Relaxed structures from a DFT study of interstitial H near the interface of amorphous Al2O3 on amorphous InGaZn4O7

They can include metastable forms and reference structures, such as a clean host or a free molecule. Learned potentials proposed many of the starting structures, and made any amorphous part.

A periodic cell (Al52Ga11HIn11O155Zn44, charge +1), relaxed in r2SCAN:
274
Lattice="11 0 0 0 11 0 0 0 25.5228" pbc="T T T"
Al 3.612 1.347 0.061
Zn 3.478 4.379 0.112
O 5.475 3.905 0.212
O 8.552 7.743 0.153
Zn 0.553 1.324 0.251
Al 10.658 4.55 0.346
Zn 2.197 7.001 0.431
Zn 5.065 8.611 0.369
Zn 10.499 7.9 0.469
Ga 6.612 0.507 0.554
O 7.032 9.752 0.569
In 7.567 5.81 0.681
O 3.193 8.849 0.795
O 5.989 7.196 1.413
Zn 8.61 2.287 1.511
O 2.953 5.613 1.464
O 3.95 1.869 1.713
O 10.408 1.544 1.853
O 7.743 3.979 2.07
O 10.822 4.458 2.133
O 0.857 7.6 2.088
In 7.734 8.451 2.118
O 6.862 1.363 2.153
In 5.683 3.198 2.323
Zn 4.449 6.52 2.4
O 8.651 6.574 2.524
Zn 1.314 5.688 2.61
Zn 2.363 8.911 2.658
Zn 10.736 10.877 2.83
O 9.534 9.352 2.946
O 1.674 10.69 2.995
Ga 3.041 0.957 3.073
Zn 0.321 2.771 3.19
O 4.846 4.883 3.345
Zn 10.496 7.707 3.568
O 3.785 7.91 3.631
O 6.939 9.583 3.645
In 8.928 4.826 3.654
O 2.154 2.445 3.805
O 4.394 10.985 3.834
Zn 6.295 0.621 3.886
O 5.483 2.516 4.403
O 1.933 5.469 4.459
Zn 5.259 8.952 4.46
Ga 8.632 10.015 4.597
O 10.187 3.366 4.713
In 3.401 3.849 4.711
O 10.271 0.161 4.797
Zn 5.719 5.758 4.857
O 0.918 8.377 4.865
O 9.953 6.297 5.015
Zn 2.598 7.305 5.094
O 7.553 5.029 5.285
Zn 0.967 10.31 5.332
O 7.664 0.434 5.362
O 6.34 7.395 5.575
Zn 4.3 0.533 5.714
In 0.365 4.82 5.765
O 8.925 8.627 5.767
Zn 9.432 1.575 5.922
Ga 8.113 6.871 5.922
O 4.644 4.665 6.118
O 2.449 0.253 6.184
In 6.453 3.246 6.197
O 5.067 9.768 6.217
In 10.731 7.933 6.632
O 1.852 3.59 6.654
O 3.27 7.738 6.84
Zn 6.651 10.806 6.929
O 5.41 1.466 7.044
Zn 1.548 1.662 7.041
O 8.21 2.476 7.142
Zn 5.372 8.17 7.269
O 0.588 6.16 7.434
O 0.762 9.534 7.414
Zn 2.849 9.61 7.411
O 10.725 1.497 7.582
O 8.774 6.916 7.727
Zn 4.695 5.123 8.002
O 6.261 4.041 8.223
Zn 2.366 6.796 8.228
O 6.772 9.604 8.431
Zn 9.725 2.878 8.539
Ga 1.995 3.847 8.522
O 5.613 6.763 8.543
Zn 4.258 1.193 8.584
Zn 0.064 10.859 8.637
Zn 7.016 2.351 8.793
O 2.586 2.131 8.888
Zn 7.31 5.628 8.869
O 3.869 10.308 8.924
Zn 10.259 5.727 8.956
O 3.126 5.137 9.139
In 8.37 8.514 9.185
O 8.807 4.479 9.334
O 0.412 4.011 9.408
O 9.541 10.155 9.69
O 2.349 7.758 9.837
O 5.712 1.394 9.935
O 8.585 2.05 10.066
Zn 5.712 10.232 10.076
O 10.429 7.171 10.237
O 1.184 10.982 10.246
O 7.538 7.07 10.429
Zn 5.533 7.286 10.401
In 2.861 9.619 10.692
Ga 8.579 0.383 10.821
In 2.16 1.708 10.977
Ga 1.076 7.282 11.043
Ga 8.441 3.687 11.1
Zn 3.475 5.119 11.226
O 4.777 8.848 11.249
O 6.618 3.916 11.331
O 7.207 10.342 11.331
Ga 5.428 2.485 11.379
Zn 0.427 4.407 11.37
Zn 10.808 10.008 11.41
O 3.724 3.197 11.521
Zn 8.989 6.953 11.742
O 3.495 0.324 11.815
O 9.624 4.95 11.827
O 4.947 6.146 11.944
O 1.707 5.788 12.031
O 1.201 8.823 12.041
O 9.787 0.432 12.194
O 0.74 2.673 12.157
O 9.408 8.65 12.65
Zn 6.483 5.313 12.756
O 8.463 2.651 12.866
Zn 4.747 7.848 12.981
Zn 7.754 9.587 13.019
O 5.65 1.631 13.115
Ga 10.195 1.998 13.131
Al 4.136 0.541 13.414
O 8.014 6.233 13.601
Zn 0.022 8.589 13.685
Zn 9.68 5.284 13.78
O 3.017 7.54 13.865
Zn 4.315 3.279 14.019
Al 2.007 6.084 14.002
Ga 7.12 2.433 14.095
Zn 1.588 2.69 14.135
O 6.348 8.316 14.112
O 2.729 4.442 14.21
O 0.225 6.671 14.215
O 3.213 1.673 14.296
O 6.191 4.082 14.316
O 4.238 9.989 14.329
O 0.222 1.251 14.411
O 10.523 3.721 14.377
O 7.214 10.637 14.598
O 1.246 9.62 14.838
Al 2.869 8.923 14.931
Al 7.593 7.314 14.959
Al 5.795 9.758 15.248
Al 0.379 0.001 15.548
O 7.801 1.896 15.746
O 9.069 7.822 15.833
O 9.722 10.426 15.949
Al 8.139 0.19 15.959
Al 5.899 4.775 16.036
O 4.367 5.716 15.99
O 1.832 6.023 15.978
Al 0.186 6.713 16.042
O 4.59 3.262 16.133
Al 10.75 3.767 16.096
Al 2.971 4.451 16.116
O 1.493 3.267 16.245
O 6.877 6.363 16.245
O 5.321 0.164 16.553
O 10.095 5.414 16.564
O 3.202 8.417 16.582
O 6.381 8.91 16.703
O 7.383 4.143 16.975
Al 9.745 8.969 16.958
O 0.911 0.526 17.062
Al 4.826 1.794 17.075
O 0.34 8.188 17.074
O 9.855 2.841 17.232
Al 3.519 6.511 17.383
Al 1.611 2.002 17.508
Al 7.956 2.526 17.514
Al 8.506 5.405 17.481
O 7.74 0.042 17.714
Al 6.423 7.478 17.797
Al 1.936 8.658 17.818
O 3.28 1.546 17.926
O 3.084 4.74 17.905
Al 6.08 10.269 17.973
O 6.152 2.332 18.192
O 5.033 6.564 18.428
O 7.78 6.62 18.576
O 2.438 7.206 18.625
O 9.471 9.43 18.66
O 2.227 10.035 18.842
O 1.093 2.946 18.914
O 8.774 1.917 19.107
Al 10.189 3.084 19.078
O 9.169 4.586 19.051
O 5.973 8.845 19.079
Al 8.934 0.149 19.223
Al 3.321 0.36 19.243
O 5.084 0.166 19.343
Al 2.507 4.182 19.436
Al 5.722 3.105 19.693
Al 10.01 8.488 20.038
O 3.934 3.098 20.08
O 6.457 4.689 20.065
O 1.162 5.289 20.068
Al 8.198 5.628 20.111
Al 5.201 5.946 20.072
O 0.734 8.405 20.153
O 10.668 0.247 20.258
Al 2.042 6.966 20.332
Al 1.183 10.141 20.413
O 9.361 6.971 20.466
O 7.744 10.824 20.549
O 3.587 5.583 20.644
Al 5.039 8.661 20.571
O 2.433 0.433 20.788
Al 6.094 0.375 20.866
O 10.527 3.034 20.937
O 3.314 8.343 20.993
O 5.937 2.129 21.173
O 5.86 7.171 21.191
Al 0.611 4.334 21.403
O 9.511 9.166 21.625
Al 10.752 1.426 21.652
O 5.3 10.002 21.667
Al 4.166 2.662 21.836
O 2.234 3.723 22.044
O 8.366 5.519 22.012
O 1.845 6.638 22.146
Al 9.032 7.311 22.173
Al 8.403 10.457 22.19
H 7.11 3.2 22.286
O 0.944 10.067 22.366
O 9.24 1.125 22.517
Al 3.285 5.351 22.508
Al 2.344 0.316 22.582
O 3.958 1.155 22.753
O 4.711 4.091 22.808
Al 2.978 8.07 22.764
O 1.063 1.62 22.927
O 10.834 4.802 22.946
O 6.843 0.3 23.007
O 7.638 7.933 23.006
Al 5.979 7.223 23.077
O 7.453 3.29 23.216
O 4.22 6.825 23.178
Al 9.059 4.634 23.307
O 10.435 7.48 23.269
Al 10.621 9.302 23.384
Al 5.061 10.563 23.394
O 3.255 9.845 23.498
Al 7.951 1.528 23.619
Al 0.838 6.361 23.673
Al 1.647 3.249 23.782
O 8.961 9.964 23.88
Al 5.91 4.265 24.077
O 2.269 5.078 24.086
O 5.757 8.864 24.099
O 6.556 5.862 24.201
O 1.94 7.854 24.245
Al 7.698 8.895 24.555
O 3.037 2.737 24.758
Al 2.112 9.571 25.024
O 5.042 0.419 25.087
O 0.399 3.143 25.114
O 9.034 4.632 25.071
O 0.287 9.525 25.095
O 7.958 1.566 25.321
O 0.295 6.125 25.42
O 2.165 0.327 25.492

A periodic cell (Al52Ga11HIn11O155Zn44, charge -1), relaxed in r2SCAN:
274
Lattice="11 0 0 0 11 0 0 0 25.5228" pbc="T T T"
O 2.165 0.332 0.013
Al 3.609 1.366 0.036
Zn 3.503 4.391 0.076
Zn 0.548 1.364 0.195
O 5.456 3.943 0.222
O 8.539 7.729 0.194
Al 10.669 4.61 0.37
Zn 2.253 6.979 0.362
Zn 10.507 7.92 0.382
Zn 5.088 8.666 0.375
Ga 6.676 0.511 0.456
In 7.508 5.802 0.603
O 6.978 9.725 0.585
O 3.204 8.859 0.781
Zn 8.602 2.362 1.362
O 6.005 7.202 1.443
O 2.958 5.62 1.467
O 3.918 1.896 1.7
O 10.411 1.598 1.835
O 6.855 1.391 2.077
O 7.737 4.03 2.063
O 0.857 7.642 2.084
In 7.732 8.456 2.125
O 10.812 4.52 2.176
In 5.68 3.209 2.269
Zn 4.449 6.527 2.379
Zn 1.322 5.749 2.592
Zn 2.348 8.914 2.609
O 8.744 6.68 2.674
Zn 10.693 10.938 2.789
Ga 3.03 0.969 3.041
O 9.514 9.417 2.951
O 1.652 10.693 3.05
Zn 0.32 2.807 3.16
O 4.848 4.891 3.337
Zn 10.438 7.698 3.496
In 8.942 4.837 3.637
O 3.777 7.922 3.62
O 6.929 9.593 3.658
Zn 6.308 0.625 3.803
O 2.143 2.444 3.815
O 4.388 10.997 3.808
O 5.482 2.512 4.377
Zn 5.243 8.968 4.434
O 1.927 5.475 4.459
Ga 8.64 10.031 4.602
O 10.189 3.371 4.719
In 3.409 3.862 4.664
O 10.283 0.18 4.801
Zn 5.729 5.762 4.837
O 0.902 8.382 4.83
O 9.945 6.306 5.11
Zn 2.587 7.312 5.069
Zn 1.032 10.333 5.165
O 7.657 0.458 5.339
O 7.55 5.015 5.269
O 6.35 7.39 5.577
Zn 4.301 0.551 5.678
In 0.365 4.825 5.77
O 8.909 8.66 5.813
Zn 9.435 1.596 5.899
Ga 8.129 6.867 5.911
O 4.638 4.662 6.099
O 2.445 0.246 6.166
In 6.451 3.245 6.164
O 5.045 9.77 6.203
In 10.754 7.953 6.585
O 1.833 3.582 6.66
O 3.262 7.724 6.827
Zn 6.642 10.803 6.889
O 5.399 1.468 7.035
Zn 1.523 1.651 7.005
O 8.204 2.478 7.135
Zn 5.354 8.156 7.237
O 0.584 6.173 7.449
Zn 2.837 9.607 7.384
O 0.791 9.485 7.47
O 10.715 1.489 7.592
O 8.722 6.889 7.743
Zn 4.683 5.122 7.979
O 6.255 4.044 8.203
Zn 2.353 6.8 8.226
O 6.757 9.625 8.416
Zn 9.708 2.873 8.532
Ga 1.984 3.832 8.52
O 5.591 6.765 8.537
Zn 4.24 1.181 8.564
Zn 0.059 10.84 8.62
Zn 6.99 2.345 8.768
Zn 7.306 5.632 8.834
O 2.569 2.113 8.883
Zn 10.247 5.73 8.939
O 3.856 10.296 8.916
O 3.121 5.121 9.13
In 8.344 8.511 9.145
O 8.796 4.475 9.335
O 0.401 4.003 9.41
O 9.522 10.142 9.677
O 5.692 1.393 9.924
O 2.378 7.716 9.864
O 8.558 2.043 10.055
Zn 5.698 10.228 10.062
O 1.17 10.967 10.245
O 10.432 7.144 10.253
O 7.528 7.081 10.423
Zn 5.522 7.278 10.396
In 2.848 9.606 10.679
Ga 8.563 0.374 10.806
In 2.145 1.695 10.971
Ga 1.078 7.259 11.049
Ga 8.419 3.678 11.09
Zn 3.466 5.107 11.216
O 4.77 8.844 11.248
O 6.599 3.904 11.337
O 7.183 10.354 11.333
Ga 5.409 2.472 11.378
Zn 0.406 4.395 11.365
Zn 10.786 9.984 11.392
O 3.705 3.183 11.499
Zn 8.977 6.947 11.733
O 3.482 0.309 11.812
O 9.602 4.931 11.831
O 4.938 6.136 11.941
O 1.698 5.762 12.034
O 1.189 8.812 12.031
O 9.782 0.43 12.166
O 0.726 2.662 12.156
O 9.394 8.654 12.635
Zn 6.466 5.299 12.767
O 8.445 2.634 12.864
Zn 4.737 7.84 12.98
Zn 7.73 9.574 13.011
O 5.633 1.619 13.115
Ga 10.179 1.985 13.124
Al 4.125 0.52 13.411
O 7.999 6.228 13.598
Zn 0.007 8.583 13.675
Zn 9.655 5.262 13.782
O 3.001 7.519 13.855
Al 1.985 6.06 14.002
Ga 7.11 2.414 14.104
Zn 1.573 2.667 14.138
Zn 4.309 3.253 14.058
O 6.345 8.314 14.101
O 2.721 4.416 14.2
O 0.192 6.662 14.185
O 3.197 1.647 14.291
O 6.184 4.066 14.325
O 4.233 9.969 14.329
O 0.199 1.222 14.398
O 10.506 3.705 14.385
O 7.209 10.633 14.593
O 1.24 9.607 14.82
Al 2.859 8.9 14.929
Al 7.577 7.301 14.969
Al 5.795 9.751 15.26
Al 0.363 10.976 15.543
O 7.799 1.881 15.749
O 9.077 7.787 15.828
O 1.778 5.989 15.933
Al 8.133 0.171 15.967
O 4.333 5.689 15.985
Al 0.141 6.709 16.018
O 9.711 10.392 15.952
O 4.588 3.238 16.144
Al 10.747 3.751 16.107
Al 2.936 4.446 16.117
Al 5.889 4.767 16.053
O 1.487 3.237 16.232
O 6.81 6.365 16.22
O 5.329 0.141 16.553
O 10.095 5.393 16.58
O 3.19 8.392 16.574
O 6.417 8.895 16.696
O 0.91 0.518 17.041
O 7.393 4.139 16.98
Al 9.725 8.94 16.982
Al 4.831 1.77 17.093
O 0.333 8.177 17.052
O 9.843 2.833 17.239
Al 3.532 6.485 17.407
Al 1.618 1.981 17.512
Al 7.951 2.504 17.529
Al 8.551 5.342 17.554
O 7.745 0.026 17.714
Al 6.439 7.443 17.797
Al 1.921 8.634 17.817
O 3.283 1.515 17.925
O 3.041 4.734 17.898
Al 6.093 10.243 17.991
O 6.153 2.324 18.192
O 5.046 6.514 18.416
O 7.802 6.585 18.569
O 2.433 7.188 18.617
O 9.446 9.379 18.68
O 2.215 10.018 18.822
O 1.092 2.938 18.893
O 8.77 1.888 19.109
Al 10.2 3.041 19.105
O 9.179 4.548 19.094
O 5.954 8.796 19.058
Al 3.326 0.324 19.244
O 5.084 0.117 19.329
Al 8.941 0.119 19.259
Al 2.492 4.188 19.455
Al 5.722 3.095 19.705
O 3.925 3.133 20.064
O 6.458 4.683 20.057
O 1.135 5.285 20.072
Al 5.198 5.93 20.081
O 0.701 8.383 20.123
Al 9.962 8.457 20.1
O 10.686 0.247 20.203
Al 8.191 5.55 20.192
Al 2.025 6.959 20.329
Al 1.165 10.125 20.4
O 9.289 6.948 20.533
O 7.706 10.74 20.516
O 3.565 5.607 20.619
Al 5.033 8.653 20.57
O 2.428 0.424 20.769
Al 6.1 0.363 20.893
O 10.555 3.009 20.929
O 3.295 8.367 20.959
O 5.862 2.082 21.126
O 5.854 7.162 21.184
Al 0.588 4.34 21.431
Al 10.734 1.402 21.659
O 9.524 9.185 21.653
O 5.293 9.984 21.67
Al 4.2 2.671 21.834
O 2.222 3.742 22.036
O 8.458 5.37 22.076
O 1.837 6.668 22.135
Al 8.341 10.423 22.215
Al 9.032 7.119 22.279
O 0.951 10.06 22.33
O 9.215 0.968 22.387
Al 3.284 5.369 22.502
Al 2.34 0.331 22.565
O 3.95 1.161 22.745
Al 2.951 8.107 22.738
O 4.667 4.131 22.785
O 1.048 1.616 22.948
O 6.844 0.356 22.976
O 10.921 4.816 22.997
O 7.643 7.846 23.03
O 4.191 6.877 23.137
Al 5.949 7.223 23.086
O 10.443 7.482 23.298
Al 10.576 9.311 23.326
O 7.319 3.338 23.448
Al 8.993 4.274 23.377
Al 5.081 10.612 23.381
Al 8.055 1.731 23.523
O 3.247 9.874 23.492
H 9.581 2.782 23.557
Al 0.833 6.347 23.66
Al 1.622 3.311 23.777
O 8.921 9.905 23.898
Al 5.935 4.224 24.021
O 2.314 5.124 24.095
O 5.77 8.878 24.084
O 6.423 5.896 24.24
O 1.937 7.883 24.232
Al 7.679 8.854 24.559
O 3.038 2.745 24.717
Al 2.104 9.589 25.005
O 5.044 0.431 25.085
O 0.278 9.561 25.051
O 0.501 3.221 25.219
O 9.058 4.723 25.155
O 8.095 1.424 25.265
O 0.349 6.163 25.445

A periodic cell (Al52Ga11HIn11O155Zn44, charge -1), relaxed in r2SCAN:
274
Lattice="11 0 0 0 11 0 0 0 25.5228" pbc="T T T"
Zn 3.611 4.452 0.018
Zn 0.543 1.357 0.159
O 8.502 7.655 0.183
O 5.591 4.142 0.289
Al 10.662 4.605 0.365
Zn 2.22 6.986 0.401
Zn 10.467 7.876 0.421
Zn 5.083 8.694 0.392
Ga 6.651 0.489 0.465
In 7.349 5.703 0.514
O 7.011 9.709 0.574
O 3.193 8.857 0.79
Zn 8.603 2.329 1.361
O 5.999 7.186 1.426
O 2.975 5.607 1.45
O 3.963 1.867 1.653
O 10.428 1.597 1.805
O 6.861 1.379 2.077
O 7.786 4.019 2.072
O 0.882 7.614 2.09
In 7.745 8.408 2.11
O 10.84 4.505 2.16
In 5.707 3.215 2.275
Zn 4.447 6.519 2.378
Zn 1.349 5.72 2.603
Zn 2.356 8.909 2.623
O 8.816 6.74 2.805
Zn 10.713 10.938 2.76
O 9.526 9.436 2.91
Ga 3.063 0.972 3.011
O 1.674 10.703 3.022
Zn 0.338 2.793 3.152
O 4.864 4.894 3.346
Zn 10.461 7.721 3.511
In 8.974 4.84 3.637
O 3.792 7.917 3.624
O 6.943 9.574 3.632
Zn 6.317 0.611 3.801
O 2.175 2.446 3.782
O 4.4 10.995 3.804
O 5.492 2.512 4.37
Zn 5.272 8.951 4.432
O 1.947 5.464 4.47
Ga 8.655 10.022 4.568
O 10.217 3.359 4.71
In 3.434 3.852 4.664
O 10.3 0.181 4.781
Zn 5.748 5.761 4.841
O 0.92 8.385 4.827
Zn 2.604 7.303 5.073
Zn 1.044 10.339 5.144
O 9.978 6.272 5.183
O 7.675 0.447 5.32
O 7.566 5.007 5.262
O 6.371 7.385 5.586
Zn 4.307 0.536 5.676
In 0.39 4.805 5.788
O 8.94 8.65 5.776
Zn 9.452 1.589 5.888
Ga 8.157 6.862 5.899
O 4.656 4.657 6.104
O 2.449 0.235 6.167
In 6.47 3.244 6.158
O 5.072 9.767 6.193
In 10.772 7.934 6.589
O 1.859 3.567 6.668
O 3.277 7.726 6.829
Zn 6.662 10.806 6.877
O 5.41 1.468 7.024
Zn 1.541 1.641 7.023
O 8.218 2.464 7.13
Zn 5.367 8.159 7.235
Zn 2.834 9.602 7.388
O 0.622 6.164 7.473
O 0.796 9.466 7.489
O 10.727 1.486 7.592
O 8.74 6.907 7.745
Zn 4.706 5.122 7.981
O 6.282 4.05 8.199
Zn 2.377 6.805 8.238
O 6.772 9.644 8.418
Zn 9.722 2.874 8.53
Ga 2.003 3.836 8.526
O 5.606 6.771 8.54
Zn 4.256 1.181 8.556
Zn 0.066 10.835 8.62
Zn 7.006 2.347 8.764
Zn 7.328 5.643 8.828
O 2.588 2.116 8.891
Zn 10.273 5.736 8.944
O 3.865 10.298 8.908
O 3.146 5.121 9.136
In 8.353 8.521 9.14
O 8.82 4.484 9.332
O 0.423 3.998 9.422
O 9.531 10.148 9.686
O 5.702 1.406 9.921
O 2.405 7.713 9.882
O 8.571 2.054 10.058
Zn 5.711 10.24 10.062
O 1.178 10.975 10.246
O 10.452 7.148 10.264
O 7.541 7.092 10.423
Zn 5.534 7.288 10.396
In 2.859 9.618 10.675
Ga 8.574 0.385 10.808
In 2.149 1.708 10.973
Ga 8.432 3.692 11.088
Ga 1.095 7.269 11.061
Zn 3.476 5.124 11.214
O 4.782 8.858 11.245
O 6.611 3.919 11.333
O 7.19 10.372 11.338
Ga 5.418 2.488 11.372
Zn 0.417 4.411 11.373
Zn 10.796 9.992 11.397
O 3.716 3.2 11.518
Zn 8.989 6.961 11.731
O 3.494 0.324 11.8
O 9.611 4.945 11.838
O 4.945 6.153 11.945
O 1.202 8.823 12.039
O 1.711 5.775 12.053
O 9.791 0.438 12.172
O 0.73 2.673 12.159
O 9.404 8.663 12.644
Zn 6.477 5.314 12.762
O 8.45 2.648 12.867
Zn 4.737 7.86 12.976
Zn 7.74 9.592 13.014
O 5.638 1.634 13.11
Ga 10.181 1.998 13.123
Al 4.126 0.541 13.402
O 8.005 6.246 13.6
Zn 0.016 8.593 13.683
Zn 9.668 5.293 13.791
O 3.013 7.54 13.876
Zn 4.302 3.273 14.034
Al 2.007 6.077 14.025
Ga 7.108 2.43 14.1
Zn 1.568 2.692 14.141
O 6.346 8.342 14.088
O 2.713 4.429 14.225
O 0.221 6.679 14.225
O 3.19 1.668 14.271
O 6.176 4.08 14.317
O 4.228 9.993 14.322
O 0.196 1.256 14.411
O 10.517 3.733 14.389
O 7.204 10.659 14.591
O 1.238 9.637 14.82
Al 2.857 8.932 14.937
Al 7.567 7.324 14.961
Al 5.787 9.777 15.248
Al 0.361 0.003 15.546
O 7.795 1.905 15.75
O 9.041 7.825 15.838
O 9.704 10.425 15.934
Al 8.123 0.196 15.968
Al 5.884 4.784 16.042
O 4.325 5.687 16.001
O 1.818 6.014 15.988
O 4.578 3.243 16.135
Al 10.748 3.768 16.11
Al 2.955 4.423 16.143
Al 0.184 6.721 16.054
O 6.78 6.39 16.199
O 1.482 3.249 16.255
O 5.315 0.167 16.547
O 10.104 5.42 16.579
O 3.178 8.438 16.585
O 6.38 8.916 16.687
O 7.391 4.166 16.961
Al 9.724 8.976 16.961
O 0.896 0.532 17.055
Al 4.823 1.79 17.101
O 0.328 8.21 17.058
O 9.836 2.864 17.246
Al 3.482 6.481 17.401
Al 1.603 1.994 17.538
Al 7.943 2.538 17.523
Al 8.55 5.366 17.538
O 7.724 0.045 17.715
Al 6.399 7.46 17.774
Al 1.92 8.678 17.835
O 3.275 1.537 17.938
O 3.051 4.711 17.931
Al 6.072 10.259 17.977
O 6.152 2.344 18.192
O 5.005 6.548 18.416
O 7.758 6.596 18.539
O 2.393 7.201 18.61
O 9.479 9.473 18.65
O 2.216 10.061 18.847
O 1.077 2.931 18.933
O 8.756 1.925 19.107
Al 10.185 3.08 19.118
O 9.176 4.594 19.085
O 5.953 8.818 19.054
O 5.09 0.145 19.331
Al 8.92 0.164 19.253
Al 3.329 0.366 19.275
Al 2.514 4.179 19.508
Al 5.745 3.066 19.736
O 6.456 4.668 20.038
O 3.943 3.062 20.116
O 1.114 5.294 20.062
Al 8.19 5.647 20.143
Al 5.184 5.897 20.053
O 0.72 8.441 20.14
Al 9.995 8.559 20.055
O 10.648 0.274 20.287
Al 2.004 6.963 20.324
O 9.311 7.055 20.407
Al 1.166 10.174 20.435
Al 5.019 8.608 20.549
O 3.551 5.555 20.596
O 7.745 10.777 20.556
O 2.434 0.434 20.81
Al 6.1 0.301 20.895
O 10.502 3.043 20.957
O 3.292 8.31 20.952
O 5.855 7.127 21.149
O 5.919 2.035 21.166
Al 0.559 4.366 21.426
O 5.249 9.943 21.647
Al 10.662 1.45 21.722
O 9.515 9.199 21.656
Al 4.278 2.597 21.878
O 2.164 3.765 22.037
O 8.454 5.587 21.977
O 1.825 6.641 22.127
Al 9.039 7.326 22.155
Al 8.391 10.488 22.266
O 0.931 10.079 22.38
O 9.145 1.125 22.546
Al 3.291 5.322 22.487
Al 2.315 0.327 22.608
Al 2.97 8.055 22.738
O 3.932 1.121 22.803
O 4.689 4.101 22.75
O 6.802 0.223 22.978
O 1.025 1.632 22.964
O 10.828 4.829 22.983
Al 5.975 7.142 23.046
O 7.624 7.897 22.997
O 4.204 6.819 23.119
O 7.738 3.445 23.265
Al 9.013 4.637 23.325
O 10.44 7.489 23.267
Al 10.604 9.302 23.392
Al 5.052 10.492 23.392
Al 7.694 1.723 23.528
O 3.244 9.812 23.475
Al 0.834 6.36 23.662
Al 1.654 3.297 23.786
Al 6.066 3.983 23.927
O 8.954 9.893 23.922
H 5.931 2.303 24.053
O 2.296 5.104 24.085
O 6.517 5.739 24.054
O 5.748 8.797 24.096
O 1.944 7.85 24.229
Al 7.677 8.834 24.554
O 3.066 2.776 24.752
Al 2.112 9.559 25.003
O 5 0.257 25.134
O 0.426 3.204 25.138
O 9.066 4.766 25.133
O 0.289 9.508 25.107
O 8.04 1.446 25.244
O 2.158 0.337 25.429
O 0.344 6.157 25.433
Al 3.633 1.338 25.508
